Relaxed point defects in CaAl2As2O7 (R-3c)

Each is one defect in a periodic cell, named by the atoms that it adds and removes. Nearby atoms may have rearranged, and its site needn't be the most stable one. Unless it was free, the lattice is the bulk crystal's, which may come from another functional.

One O vacancy (Al16As16Ca8O55, charge +2), loosely relaxed in r2SCAN:
95
Lattice="-10.2714 0 0 -5.1357 -8.8953 0 -5.1357 -2.9651 15.0256" pbc="T T T"
Ca -2.878 -4.342 0.017
O -13.445 -8.982 1.439
O -8.338 -8.915 1.448
O -6.068 -7.166 1.419
O -8.852 -6.052 1.417
O -5.632 -4.535 1.432
O -3.541 -2.62 1.438
O -6.25 -1.783 1.426
O -11.325 -1.653 1.436
O -11.123 -7.136 1.5
O -13.842 -6.147 1.495
O -10.917 -4.598 1.483
O -8.679 -2.757 1.489
Al -7.725 -7.36 2.005
Al -12.817 -7.456 2.077
Al -10.332 -2.975 2.064
Al -5.138 -2.977 2.089
As -5.117 -5.977 2.367
As -7.754 -1.514 2.371
As -2.572 -1.42 2.356
As -10.281 -5.922 2.547
O -7.721 -7.285 3.712
O -12.827 -7.529 3.785
O -5.146 -2.978 3.755
O -10.389 -2.938 3.774
As -15.414 -8.892 4.967
As -10.241 -8.854 5.138
As -12.82 -4.502 5.151
As -7.748 -4.406 5.153
Al -7.682 -7.36 5.42
Al -5.126 -2.961 5.421
Al -12.843 -7.46 5.492
Al -10.319 -2.934 5.483
O -8.694 -8.679 6.008
O -5.983 -7.66 5.979
O -8.665 -3.165 6.047
O -13.977 -8.759 6.082
O -11.191 -7.665 6.087
O -13.453 -5.905 6.053
O -8.307 -5.838 6.072
O -11.311 -4.268 6.088
O -6.239 -4.15 6.094
O -3.523 -3.304 6.063
O -5.616 -1.401 6.076
O -10.892 -1.306 6.077
Ca -5.099 -5.612 7.507
Ca -7.407 -1.707 7.527
Ca -2.876 -1.59 7.497
Ca -10.254 -5.936 7.569
Al -15.363 -8.921 7.689
O -14.685 -10.401 8.433
O -17.013 -8.738 8.376
O -14.451 -7.56 8.432
O -11.958 -8.629 8.814
O -7.075 -6.06 8.81
O -11.742 -3.101 8.802
O -9.778 -10.427 9.015
O -9.188 -7.665 8.953
O -12.274 -5.992 8.955
O -9.305 -4.167 8.973
O -14.395 -4.114 8.997
O -6.624 -3.271 9.04
Al -10.359 -8.845 9.594
As -7.486 -7.625 9.58
As -13.086 -7.478 9.602
Al -7.691 -4.579 9.606
Al -12.73 -4.384 9.57
As -10.185 -2.713 9.604
As -5.117 -2.978 9.972
O -10.539 -8.898 11.274
O -7.549 -4.721 11.283
O -12.701 -4.191 11.25
As -10.263 -5.929 12.564
As -13.1 -10.322 12.936
As -15.34 -6.205 12.947
Al -12.843 -4.33 12.928
As -17.782 -10.177 12.951
Al -10.375 -8.947 12.955
Al -7.599 -4.518 12.96
O -9.788 -7.367 13.531
O -11.767 -5.627 13.501
O -9.269 -4.778 13.52
O -9.205 -10.13 13.594
O -14.453 -4.748 13.567
O -7.142 -2.91 13.577
O -11.98 -9.162 13.723
O -6.622 -5.798 13.745
O -12.231 -2.845 13.722
O -14.462 -10.253 14.108
O -17.025 -9.056 14.139
O -14.715 -7.404 14.132
Al -15.384 -8.903 14.855
Ca -12.571 -7.186 15.019
Ca -10.249 -3.306 15.02
Ca -5.128 -2.971 14.97

One O vacancy (Al16As16Ca8O55, charge +3, atomic moments summing to 0.8 μB), loosely relaxed in r2SCAN:
95
Lattice="-10.2714 0 0 -5.1357 -8.8953 0 -5.1357 -2.9651 15.0256" pbc="T T T"
Ca -2.896 -4.342 0.041
Ca -7.425 -4.204 0.016
Ca -5.109 -0.356 0.015
O -13.439 -8.987 1.432
O -8.331 -8.905 1.44
O -6.062 -7.161 1.412
O -8.851 -6.051 1.402
O -5.615 -4.539 1.429
O -3.546 -2.605 1.435
O -6.261 -1.798 1.421
O -11.331 -1.654 1.428
O -11.116 -7.134 1.491
O -13.834 -6.155 1.495
O -10.911 -4.603 1.47
O -8.691 -2.757 1.484
Al -7.718 -7.354 2.005
Al -12.809 -7.464 2.078
Al -10.341 -2.975 2.065
Al -5.137 -2.978 2.092
As -5.108 -5.979 2.368
As -7.76 -1.52 2.37
As -2.574 -1.41 2.355
As -10.274 -5.922 2.545
O -7.715 -7.27 3.711
O -12.817 -7.546 3.785
O -5.148 -2.975 3.756
O -10.406 -2.937 3.774
As -15.414 -8.895 4.969
As -10.233 -8.85 5.141
As -12.822 -4.51 5.151
As -7.755 -4.398 5.151
Al -7.677 -7.351 5.418
Al -5.126 -2.96 5.419
Al -12.839 -7.468 5.491
Al -10.329 -2.936 5.482
O -8.687 -8.668 6.013
O -5.981 -7.664 5.991
O -13.979 -8.763 6.092
O -11.189 -7.67 6.096
O -13.449 -5.915 6.055
O -8.302 -5.833 6.076
O -11.317 -4.269 6.095
O -6.251 -4.134 6.099
O -3.528 -3.319 6.067
O -8.678 -3.164 6.051
O -5.598 -1.397 6.081
O -10.893 -1.305 6.089
Ca -10.248 -5.936 7.542
Ca -5.095 -5.596 7.482
Ca -7.399 -1.724 7.505
Ca -2.893 -1.589 7.476
Al -15.367 -8.921 7.672
O -14.678 -10.393 8.44
O -17.014 -8.747 8.385
O -14.459 -7.555 8.433
O -11.962 -8.631 8.812
O -7.077 -6.062 8.808
O -11.739 -3.097 8.801
O -9.777 -10.425 9.022
O -9.185 -7.668 8.967
O -12.275 -5.991 8.965
O -9.301 -4.163 8.984
O -14.393 -4.112 8.995
O -6.622 -3.27 9.046
Al -10.362 -8.851 9.599
As -7.484 -7.624 9.56
As -13.087 -7.479 9.573
Al -7.682 -4.577 9.609
Al -12.734 -4.377 9.572
As -10.183 -2.709 9.581
As -5.113 -2.978 9.974
O -12.694 -4.17 11.248
O -10.566 -8.894 11.276
O -7.538 -4.743 11.283
As -10.264 -5.933 12.564
Al -12.835 -4.329 12.924
As -13.104 -10.321 12.96
As -17.783 -10.176 12.975
Al -10.379 -8.943 12.954
As -15.34 -6.206 12.971
Al -7.607 -4.525 12.957
O -9.792 -7.368 13.533
O -11.769 -5.628 13.495
O -9.271 -4.781 13.517
O -9.208 -10.13 13.585
O -14.45 -4.753 13.554
O -7.148 -2.912 13.564
O -11.987 -9.162 13.724
O -6.62 -5.798 13.746
O -12.23 -2.842 13.725
O -14.475 -10.255 14.098
O -17.029 -9.048 14.14
O -14.707 -7.411 14.124
Al -15.386 -8.902 14.87
Ca -15.397 -2.974 14.998

One O vacancy (Al16As16Ca8O55, charge +1, atomic moments summing to 0.6 μB), loosely relaxed in r2SCAN:
95
Lattice="-10.2714 0 0 -5.1357 -8.8953 0 -5.1357 -2.9651 15.0256" pbc="T T T"
Ca -5.161 -0.362 0
Ca -2.823 -4.413 0.09
O -8.965 -6.071 1.235
O -8.386 -8.922 1.403
O -6.122 -7.193 1.414
O -5.656 -4.578 1.449
O -3.583 -2.625 1.38
O -6.307 -1.868 1.4
O -11.368 -1.653 1.441
O -13.467 -9.026 1.513
O -11.004 -4.569 1.5
O -8.74 -2.785 1.513
O -11.19 -7.203 1.62
O -13.879 -6.208 1.577
Al -7.813 -7.34 1.905
Al -10.393 -2.976 2.108
Al -5.15 -3.013 2.083
Al -12.863 -7.51 2.221
As -2.631 -1.421 2.338
As -5.178 -6.021 2.403
As -7.778 -1.575 2.412
As -10.326 -5.917 2.519
O -7.976 -7.072 3.578
O -5.104 -2.986 3.747
O -10.434 -2.888 3.813
O -12.894 -7.589 3.914
As -15.837 -8.974 4.706
As -10.273 -8.822 5.107
As -12.767 -4.567 5.205
As -7.73 -4.332 5.158
Al -7.726 -7.266 5.273
Al -5.068 -2.962 5.422
Al -10.309 -2.885 5.53
Al -12.937 -7.566 5.636
O -6.012 -7.533 5.712
O -8.688 -8.604 5.898
O -8.312 -5.777 6.038
O -11.193 -7.67 6.099
O -13.423 -5.924 6.145
O -11.253 -4.274 6.118
O -6.209 -4.124 6.096
O -3.463 -3.306 6.051
O -8.643 -3.108 6.065
O -5.53 -1.393 6.071
O -10.939 -1.285 6.098
O -13.836 -8.794 6.486
Ca -2.83 -1.483 7.407
Ca -5.121 -5.693 7.475
Ca -7.369 -1.601 7.516
Ca -10.236 -5.97 7.553
Al -15.166 -8.946 7.703
O -16.896 -8.653 8.236
O -14.649 -10.451 8.518
O -14.486 -7.533 8.684
O -7.075 -6.028 8.797
O -11.767 -3.051 8.812
O -11.907 -8.595 8.922
O -9.103 -7.725 8.92
O -9.769 -10.437 8.985
O -12.229 -5.962 8.97
O -9.348 -4.213 9.011
O -14.42 -4.145 8.96
O -6.65 -3.256 9.033
As -7.383 -7.639 9.5
Al -12.747 -4.36 9.53
Al -10.287 -8.855 9.619
Al -7.707 -4.567 9.601
As -10.204 -2.739 9.64
As -13.026 -7.422 9.701
As -5.123 -2.992 9.929
O -12.737 -4.193 11.222
O -10.368 -8.899 11.31
O -7.543 -4.709 11.283
As -10.23 -5.929 12.579
As -13.009 -10.371 12.875
As -15.331 -6.183 12.901
Al -12.844 -4.328 12.895
As -17.78 -10.178 12.969
Al -10.332 -8.929 12.996
Al -7.576 -4.532 12.962
O -11.742 -5.589 13.494
O -9.252 -4.755 13.515
O -9.786 -7.344 13.602
O -14.441 -4.75 13.564
O -7.064 -2.935 13.569
O -9.171 -10.097 13.675
O -11.963 -9.164 13.699
O -6.609 -5.832 13.727
O -12.244 -2.856 13.716
O -14.439 -10.322 13.966
O -14.66 -7.406 14.038
O -16.953 -9.088 14.145
Al -15.266 -8.928 14.701
Ca -12.563 -7.12 15.021
Ca -15.372 -2.988 15.02

One Al vacancy (Al15As16Ca8O56, charge -3), loosely relaxed in r2SCAN:
95
Lattice="-10.2714 0 0 -5.1357 -8.8953 0 -5.1357 -2.9651 15.0256" pbc="T T T"
Ca -15.405 -8.883 0.028
Ca -10.276 -8.868 0.007
Ca -12.823 -4.461 0.002
O -8.305 -8.975 1.431
O -11.186 -7.167 1.432
O -13.901 -6.108 1.419
O -8.732 -6.096 1.449
O -10.878 -4.508 1.406
O -8.611 -2.694 1.411
O -13.436 -8.931 1.476
O -6.086 -7.172 1.501
O -5.775 -4.49 1.497
O -3.491 -2.749 1.503
O -11.288 -1.674 1.485
O -6.139 -1.641 1.505
Al -12.827 -7.371 2.068
Al -7.744 -7.419 2.092
Al -10.243 -2.989 2.058
Al -5.135 -2.962 2.153
As -10.276 -5.917 2.357
As -5.139 -5.92 2.377
As -7.702 -1.476 2.37
As -2.567 -1.482 2.377
O -12.77 -7.215 3.744
O -10.138 -3.141 3.733
O -7.918 -7.448 3.768
O -5.133 -2.963 3.847
As -15.384 -8.894 4.805
As -10.329 -8.919 5.234
As -7.645 -4.502 5.238
As -12.832 -4.373 5.235
Al -10.204 -2.969 5.441
Al -7.722 -7.479 5.48
Al -12.859 -7.353 5.455
Al -5.135 -2.957 5.573
O -13.849 -8.802 5.697
O -5.963 -7.598 5.669
O -10.946 -1.38 5.683
O -8.768 -8.773 6.076
O -11.244 -7.653 6.131
O -13.463 -5.812 6.075
O -6.116 -4.316 6.136
O -11.283 -4.197 6.137
O -8.572 -3.222 6.068
O -3.467 -3.133 6.139
O -5.824 -1.429 6.135
O -8.259 -5.921 6.155
Ca -17.594 -10.361 7.574
Ca -13.04 -10.105 7.569
Ca -15.557 -6.229 7.552
Ca -10.269 -5.914 7.666
O -6.86 -8.222 8.153
O -14.022 -7.724 8.237
O -9.982 -1.785 8.244
O -9.555 -10.43 9.003
O -9.265 -7.509 9.038
O -12.151 -6.006 9.048
O -14.526 -4.281 8.996
O -9.388 -4.26 9.036
O -6.718 -3.053 9.01
O -11.827 -8.747 9.061
O -7.035 -5.862 9.083
O -11.936 -3.159 9.115
Al -10.186 -8.881 9.648
As -13.039 -7.529 9.622
As -7.495 -7.534 9.592
Al -12.877 -4.523 9.662
Al -7.748 -4.375 9.658
As -10.26 -2.722 9.655
As -5.127 -2.958 9.848
O -15.489 -9.096 11.255
O -10.188 -8.911 11.359
O -12.937 -4.542 11.372
O -7.72 -4.356 11.37
As -17.947 -10.369 12.716
As -15.42 -5.941 12.72
As -12.86 -10.368 12.752
As -10.276 -5.931 12.771
Al -15.422 -8.926 12.903
Al -10.249 -8.911 13.036
Al -12.864 -4.461 13.045
Al -7.702 -4.427 13.046
O -14.809 -7.369 13.609
O -12.211 -2.921 13.64
O -14.358 -10.162 13.711
O -9.227 -10.209 13.683
O -17.047 -9.152 13.681
O -11.899 -9.123 13.656
O -9.667 -7.354 13.689
O -6.691 -5.756 13.655
O -11.808 -5.743 13.699
O -14.5 -4.713 13.696
O -9.341 -4.698 13.696
O -7.096 -2.893 13.706
Ca -12.871 -7.437 15.021

One Al vacancy (Al15As16Ca8O56, charge -2, atomic moments summing to 0.8 μB), loosely relaxed in r2SCAN:
95
Lattice="-10.2714 0 0 -5.1357 -8.8953 0 -5.1357 -2.9651 15.0256" pbc="T T T"
Ca -10.229 -0.161 0.036
O -8.758 -6.24 1.347
O -6.075 -7.321 1.437
O -11.237 -7.235 1.396
O -13.911 -6.205 1.414
O -10.845 -4.579 1.383
O -5.831 -4.62 1.416
O -3.512 -2.859 1.392
O -8.652 -2.784 1.428
O -11.331 -1.77 1.447
O -6.186 -1.768 1.401
O -8.379 -9.077 1.465
O -13.461 -9.03 1.523
Al -7.733 -7.522 2.039
Al -5.162 -3.086 2.023
Al -12.855 -7.462 2.097
Al -10.28 -3.049 2.091
As -10.263 -6.022 2.299
As -5.185 -6.035 2.323
As -2.616 -1.619 2.338
As -7.691 -1.588 2.363
O -7.783 -7.381 3.721
O -5.119 -2.997 3.716
O -12.78 -7.317 3.777
O -10.232 -3.058 3.78
As -15.304 -8.809 5.067
As -10.246 -8.777 5.156
As -7.655 -4.365 5.206
As -12.77 -4.337 5.231
Al -7.662 -7.352 5.433
Al -5.103 -2.884 5.426
Al -12.788 -7.289 5.489
Al -10.223 -2.883 5.487
O -5.95 -7.499 5.835
O -10.868 -1.306 5.944
O -8.703 -8.651 6.036
O -13.811 -8.624 6.031
O -3.456 -3.069 6.037
O -5.736 -1.333 5.996
O -11.141 -7.538 6.09
O -13.423 -5.754 6.093
O -8.256 -5.807 6.08
O -6.121 -4.167 6.096
O -8.585 -3.127 6.105
O -11.277 -4.115 6.207
Ca -17.878 -10.241 7.554
Ca -12.77 -10.169 7.593
Ca -5.183 -5.932 7.585
Ca -10.141 -5.758 7.721
O -6.934 -8.299 8.352
O -14.661 -10.281 8.719
O -9.648 -10.227 8.948
O -11.862 -8.451 8.945
O -14.3 -7.191 8.947
O -14.365 -3.976 8.902
O -12.048 -5.748 9.024
O -7.104 -5.749 8.954
O -6.648 -2.974 9.041
O -9.265 -7.34 9.215
O -9.378 -4.043 9.177
O -11.813 -2.791 9.222
Al -12.744 -4.252 9.623
Al -10.267 -8.71 9.662
As -7.475 -7.38 9.667
Al -7.711 -4.268 9.684
As -12.869 -7.209 9.837
As -5.053 -2.794 9.844
As -10.187 -2.4 9.868
O -15.827 -9.983 11.182
O -12.915 -4.416 11.318
O -10.341 -8.945 11.359
O -7.575 -4.352 11.388
As -15.489 -6.094 12.54
As -18.107 -10.584 12.677
Al -15.524 -9.27 12.73
As -10.251 -6.063 12.704
As -12.813 -10.531 12.785
Al -10.319 -8.998 13.045
Al -12.884 -4.617 12.984
Al -7.696 -4.552 13.054
O -14.889 -7.662 13.19
O -17.126 -9.317 13.513
O -14.402 -10.355 13.603
O -11.816 -5.903 13.578
O -6.704 -5.94 13.566
O -14.497 -5.026 13.62
O -9.361 -4.796 13.629
O -9.34 -10.335 13.67
O -11.957 -9.238 13.699
O -9.664 -7.465 13.666
O -12.349 -3.071 13.685
O -7.103 -3.031 13.777
Ca -12.997 -7.508 14.933
Ca -17.949 -7.593 14.98
Ca -10.326 -3.066 15.017

One As vacancy (Al16As15Ca8O56, charge -3), relaxed in r2SCAN:
95
Lattice="-10.2714 0 0 -5.1357 -8.8953 0 -5.1357 -2.9651 15.0256" pbc="T T T"
Ca -15.406 -8.893 0.035
Ca -7.693 -4.444 0.039
Ca -2.575 -4.435 0.036
Ca -5.136 -0.009 0.039
O -8.293 -8.957 1.367
O -13.443 -8.949 1.411
O -11.196 -7.161 1.354
O -6.063 -7.159 1.406
O -13.883 -6.122 1.359
O -8.734 -6.113 1.366
O -10.873 -4.506 1.354
O -8.632 -2.697 1.366
O -11.302 -1.666 1.413
O -5.748 -4.492 1.461
O -3.498 -2.727 1.468
O -6.154 -1.66 1.468
Al -12.827 -7.396 2.033
Al -7.711 -7.407 2.04
Al -10.265 -2.975 2.036
Al -5.134 -2.96 2.139
As -10.271 -5.926 2.302
As -5.118 -5.94 2.346
As -7.724 -1.48 2.354
As -2.558 -1.456 2.354
O -7.784 -7.424 3.706
O -12.784 -7.297 3.697
O -10.215 -3.06 3.701
O -5.137 -2.963 3.823
As -10.163 -8.858 5.207
As -12.872 -4.58 5.206
As -7.813 -4.374 5.199
Al -12.88 -7.611 5.407
Al -7.512 -7.365 5.424
Al -10.428 -2.84 5.414
Al -5.142 -2.97 5.539
O -13.478 -9.092 5.896
O -11.39 -1.58 5.939
O -11.12 -7.591 5.979
O -5.95 -7.18 5.984
O -8.413 -5.843 5.969
O -11.293 -4.378 5.969
O -8.659 -8.571 6.1
O -13.369 -6.028 6.101
O -8.813 -3.224 6.105
O -6.334 -4.087 6.194
O -3.588 -3.451 6.213
O -5.506 -1.385 6.212
Ca -10.271 -5.93 7.361
Ca -5.108 -5.901 7.37
Ca -7.71 -1.519 7.355
Ca -2.607 -1.471 7.365
O -14.787 -10.445 8.948
O -14.374 -7.58 8.95
O -17.068 -8.662 8.959
O -11.913 -8.66 8.975
O -9.259 -7.58 8.975
O -12.209 -5.982 8.973
O -7.089 -5.986 8.985
O -9.348 -4.225 8.973
O -11.815 -3.145 8.983
O -9.646 -10.446 9.079
O -14.494 -4.211 9.082
O -6.674 -3.13 9.074
Al -15.409 -8.893 9.51
Al -10.279 -8.886 9.591
Al -7.709 -4.454 9.594
Al -12.828 -4.448 9.596
As -12.844 -7.412 9.837
As -7.704 -7.418 9.843
As -10.266 -2.959 9.839
As -5.139 -2.964 9.955
O -15.403 -8.893 11.236
O -10.29 -8.835 11.306
O -12.779 -4.466 11.31
O -7.748 -4.482 11.308
As -17.978 -10.382 12.687
As -12.836 -10.38 12.688
As -15.408 -5.927 12.686
As -10.273 -5.93 12.73
Al -15.407 -8.895 12.924
Al -10.278 -8.888 12.989
Al -7.706 -4.453 12.991
Al -12.832 -4.445 12.993
O -14.391 -10.207 13.571
O -9.248 -10.201 13.595
O -17.054 -9.118 13.567
O -11.922 -9.14 13.617
O -14.78 -7.358 13.572
O -9.67 -7.355 13.647
O -6.666 -5.751 13.617
O -11.806 -5.738 13.65
O -14.485 -4.682 13.597
O -9.338 -4.698 13.648
O -12.23 -2.896 13.623
O -7.087 -2.906 13.603

One interstitial O atom (Al16As16Ca8O57, charge -2), loosely relaxed in r2SCAN:
97
Lattice="-10.2714 0 0 -5.1357 -8.8953 0 -5.1357 -2.9651 15.0256" pbc="T T T"
Ca -2.615 -4.446 0.05
Ca -10.251 -8.85 0.111
Ca -5.245 -8.758 0.065
Ca -7.715 -4.582 0.095
O -6.277 -6.986 1.292
O -13.938 -6.178 1.3
O -13.492 -8.964 1.393
O -10.952 -4.479 1.356
O -5.745 -4.409 1.371
O -8.628 -2.736 1.377
O -3.497 -2.663 1.436
O -11.288 -1.624 1.408
O -8.284 -8.9 1.505
O -11.224 -7.184 1.504
O -6.166 -1.614 1.468
O -8.793 -6.016 1.644
Al -12.901 -7.41 2.038
Al -10.286 -2.982 1.99
Al -5.132 -2.924 2.093
As -5.226 -5.92 2.26
As -7.747 -1.484 2.316
Al -7.847 -7.366 2.395
As -2.535 -1.444 2.353
As -10.376 -5.896 2.481
O -12.992 -7.419 3.733
O -10.253 -2.978 3.696
O -9.157 -7.449 3.804
O -6.733 -7.385 3.755
O -5.108 -2.981 3.787
As -10.269 -8.887 4.937
As -7.64 -4.509 5.146
As -15.446 -8.919 5.24
Al -7.789 -7.472 5.158
As -12.861 -4.467 5.176
Al -12.847 -7.438 5.428
Al -10.243 -3.022 5.395
Al -5.133 -2.935 5.497
O -8.731 -8.838 5.881
O -11.156 -7.62 5.92
O -8.235 -5.936 6.029
O -11.28 -4.323 6.025
O -8.609 -3.282 6.043
O -13.45 -5.892 6.095
O -6.122 -4.312 6.079
O -3.473 -3.218 6.107
O -10.841 -1.53 6.118
O -5.786 -1.455 6.139
O -13.879 -8.677 6.167
O -6.207 -7.84 6.211
Ca -7.692 -10.29 7.4
Ca -5.2 -6.054 7.43
Ca -10.226 -5.99 7.375
Ca -7.683 -1.511 7.417
O -9.633 -10.489 8.919
O -11.906 -8.672 8.884
O -9.214 -7.652 8.856
O -12.194 -6.007 8.939
O -14.499 -4.277 8.935
O -9.352 -4.238 8.903
O -11.829 -3.159 8.922
O -6.682 -3.169 8.945
O -14.782 -10.456 8.967
O -17.036 -8.689 9.014
O -14.376 -7.601 8.985
O -7.09 -6.012 8.961
Al -10.262 -8.937 9.489
Al -15.386 -8.919 9.612
Al -12.846 -4.472 9.557
Al -7.719 -4.466 9.562
As -12.803 -7.437 9.828
As -7.727 -7.436 9.842
As -10.286 -3.001 9.816
As -5.127 -3.009 9.821
O -10.255 -8.887 11.188
O -15.38 -8.918 11.313
O -12.859 -4.456 11.268
O -7.758 -4.456 11.263
As -17.972 -10.381 12.68
As -12.903 -10.384 12.676
As -15.438 -5.904 12.711
As -10.332 -5.913 12.702
Al -10.283 -8.89 12.885
Al -15.427 -8.866 13.009
Al -7.752 -4.451 12.964
Al -12.879 -4.441 12.978
O -9.274 -10.204 13.522
O -11.933 -9.123 13.484
O -9.687 -7.356 13.547
O -17.079 -9.123 13.6
O -14.81 -7.32 13.614
O -11.864 -5.756 13.612
O -6.721 -5.746 13.593
O -9.391 -4.675 13.608
O -14.538 -4.63 13.586
O -12.231 -2.902 13.595
O -7.139 -2.904 13.58
O -14.386 -10.148 13.664

One interstitial O atom (Al16As16Ca8O57, charge -1, atomic moments summing to 0.8 μB), loosely relaxed in r2SCAN:
97
Lattice="-10.2714 0 0 -5.1357 -8.8953 0 -5.1357 -2.9651 15.0256" pbc="T T T"
Ca -5.234 -8.809 0.023
Ca -10.228 -8.883 0.058
Ca -7.718 -4.576 0.062
O -13.917 -6.177 1.293
O -13.502 -8.994 1.377
O -11.236 -7.187 1.41
O -6.2 -7.09 1.372
O -10.941 -4.497 1.352
O -5.766 -4.47 1.417
O -8.625 -2.766 1.385
O -3.503 -2.68 1.408
O -11.292 -1.654 1.405
O -6.171 -1.638 1.436
O -8.27 -8.916 1.536
O -8.806 -6.091 1.624
Al -12.895 -7.439 1.987
Al -10.279 -2.989 1.995
Al -5.139 -2.949 2.057
Al -7.783 -7.371 2.339
As -5.173 -5.949 2.297
As -7.739 -1.502 2.3
As -2.538 -1.487 2.346
As -10.414 -5.906 2.383
O -12.895 -7.46 3.69
O -10.273 -2.997 3.698
O -6.935 -6.978 3.81
O -5.098 -2.931 3.752
O -9.183 -7.753 3.934
As -10.171 -8.829 5.131
As -7.683 -4.478 5.136
As -15.452 -8.893 5.218
As -12.849 -4.446 5.155
Al -7.772 -7.421 5.283
Al -12.845 -7.429 5.386
Al -10.252 -2.998 5.397
Al -5.132 -2.946 5.451
O -11.168 -7.608 5.963
O -13.451 -5.888 6.041
O -11.296 -4.287 6.043
O -8.62 -3.226 6.047
O -8.7 -8.775 6.114
O -13.877 -8.69 6.091
O -8.31 -5.884 6.052
O -6.147 -4.28 6.055
O -3.487 -3.212 6.086
O -10.854 -1.484 6.081
O -5.769 -1.417 6.067
O -6.172 -7.78 6.186
Ca -7.72 -1.5 7.447
Ca -17.924 -10.367 7.491
Ca -5.171 -5.986 7.451
Ca -10.251 -5.926 7.455
O -9.647 -10.459 8.89
O -14.805 -10.441 8.941
O -11.906 -8.658 8.863
O -14.382 -7.6 8.944
O -9.238 -7.595 8.906
O -12.217 -5.996 8.932
O -7.084 -5.999 8.94
O -14.484 -4.24 8.934
O -9.342 -4.21 8.911
O -6.674 -3.152 8.921
O -17.056 -8.677 9.004
O -11.815 -3.166 8.957
Al -10.268 -8.912 9.499
Al -15.401 -8.901 9.596
Al -12.846 -4.469 9.588
Al -7.703 -4.452 9.551
As -12.82 -7.436 9.812
As -7.721 -7.41 9.849
As -10.266 -2.979 9.839
As -5.127 -2.974 9.813
O -10.284 -8.915 11.197
O -7.733 -4.451 11.249
O -15.364 -8.91 11.293
O -12.857 -4.473 11.291
As -17.971 -10.408 12.67
As -12.896 -10.4 12.684
As -15.429 -5.921 12.705
As -10.338 -5.943 12.691
Al -10.286 -8.919 12.894
Al -7.749 -4.471 12.947
Al -15.427 -8.879 12.989
Al -12.873 -4.459 12.998
O -9.266 -10.227 13.523
O -11.924 -9.16 13.529
O -14.393 -10.163 13.648
O -17.083 -9.132 13.568
O -9.694 -7.379 13.55
O -14.812 -7.339 13.616
O -11.86 -5.781 13.622
O -6.716 -5.763 13.582
O -14.533 -4.657 13.602
O -9.39 -4.706 13.586
O -12.223 -2.916 13.605
O -7.158 -2.927 13.595
Ca -7.758 -7.43 15.017

One interstitial Ca atom (Al16As16Ca9O56, charge +2), loosely relaxed in r2SCAN:
97
Lattice="-10.2714 0 0 -5.1357 -8.8953 0 -5.1357 -2.9651 15.0256" pbc="T T T"
O -10.875 -4.497 1.285
O -8.629 -2.688 1.29
O -11.321 -1.641 1.296
O -8.429 -8.954 1.473
O -13.5 -8.91 1.466
O -11.135 -7.227 1.473
O -8.697 -6.066 1.468
O -3.493 -2.755 1.466
O -6.136 -1.54 1.47
O -6.065 -7.173 1.643
O -13.856 -6.075 1.645
O -5.773 -4.478 1.636
Al -10.277 -2.942 1.904
Al -12.814 -7.41 2.115
Al -7.741 -7.411 2.114
Al -5.139 -2.906 2.104
As -10.261 -5.815 2.292
As -7.796 -1.493 2.291
As -2.504 -1.519 2.293
As -5.143 -5.908 2.518
Ca -10.279 -8.874 3.056
O -10.279 -2.953 3.604
O -12.391 -7.677 3.787
O -8.175 -7.647 3.788
O -5.126 -2.416 3.78
As -15.398 -8.898 5.072
As -7.729 -4.451 5.074
As -12.843 -4.434 5.071
Al -10.28 -2.958 5.316
Al -12.785 -7.454 5.481
Al -7.773 -7.436 5.481
Al -5.131 -2.884 5.468
As -10.274 -8.889 5.721
O -6.071 -7.62 5.896
O -13.475 -5.889 5.9
O -6.143 -4.264 5.881
O -13.887 -8.728 6.013
O -8.314 -5.845 6.028
O -11.297 -4.272 5.953
O -8.635 -3.19 5.959
O -3.483 -3.216 6.011
O -10.905 -1.418 5.955
O -8.69 -8.64 6.435
O -11.286 -7.647 6.44
O -5.707 -1.492 6.436
Ca -5.143 -5.919 7.464
Ca -10.252 -5.81 7.603
Ca -12.761 -1.561 7.597
Ca -7.813 -1.518 7.598
O -14.882 -10.421 8.934
O -17.084 -8.623 8.902
O -14.385 -7.61 8.873
O -12.234 -6.027 8.918
O -7.104 -5.968 8.897
O -14.458 -4.194 8.88
O -9.29 -4.135 8.944
O -11.774 -3.226 8.934
O -6.635 -3.131 8.913
O -9.582 -10.411 9.014
O -11.941 -8.731 9.013
O -9.302 -7.527 9.013
Al -15.452 -8.858 9.548
Al -10.275 -8.888 9.622
Al -12.845 -4.494 9.558
Al -7.656 -4.422 9.57
As -12.869 -7.439 9.834
As -7.718 -7.379 9.835
As -5.098 -2.967 9.834
As -10.272 -2.958 9.869
O -15.443 -8.843 11.242
O -10.275 -8.885 11.321
O -12.859 -4.473 11.252
O -7.66 -4.421 11.263
As -12.812 -10.381 12.692
As -17.986 -10.321 12.689
As -15.418 -5.908 12.663
As -10.313 -5.929 12.693
Al -15.394 -8.844 12.931
Al -12.883 -4.427 12.941
Al -10.28 -8.874 13.003
Al -7.696 -4.46 12.953
O -14.369 -10.154 13.554
O -17.012 -9.13 13.616
O -14.755 -7.316 13.568
O -6.69 -5.777 13.584
O -11.828 -5.687 13.626
O -9.348 -4.691 13.564
O -14.527 -4.635 13.573
O -12.264 -2.881 13.561
O -7.135 -2.914 13.635
O -9.207 -10.116 13.673
O -11.897 -9.176 13.664
O -9.734 -7.324 13.669
Ca -10.281 -2.936 14.755
Ca -10.274 -11.795 14.964
Ca -12.814 -7.418 14.96
Ca -7.749 -7.419 14.961
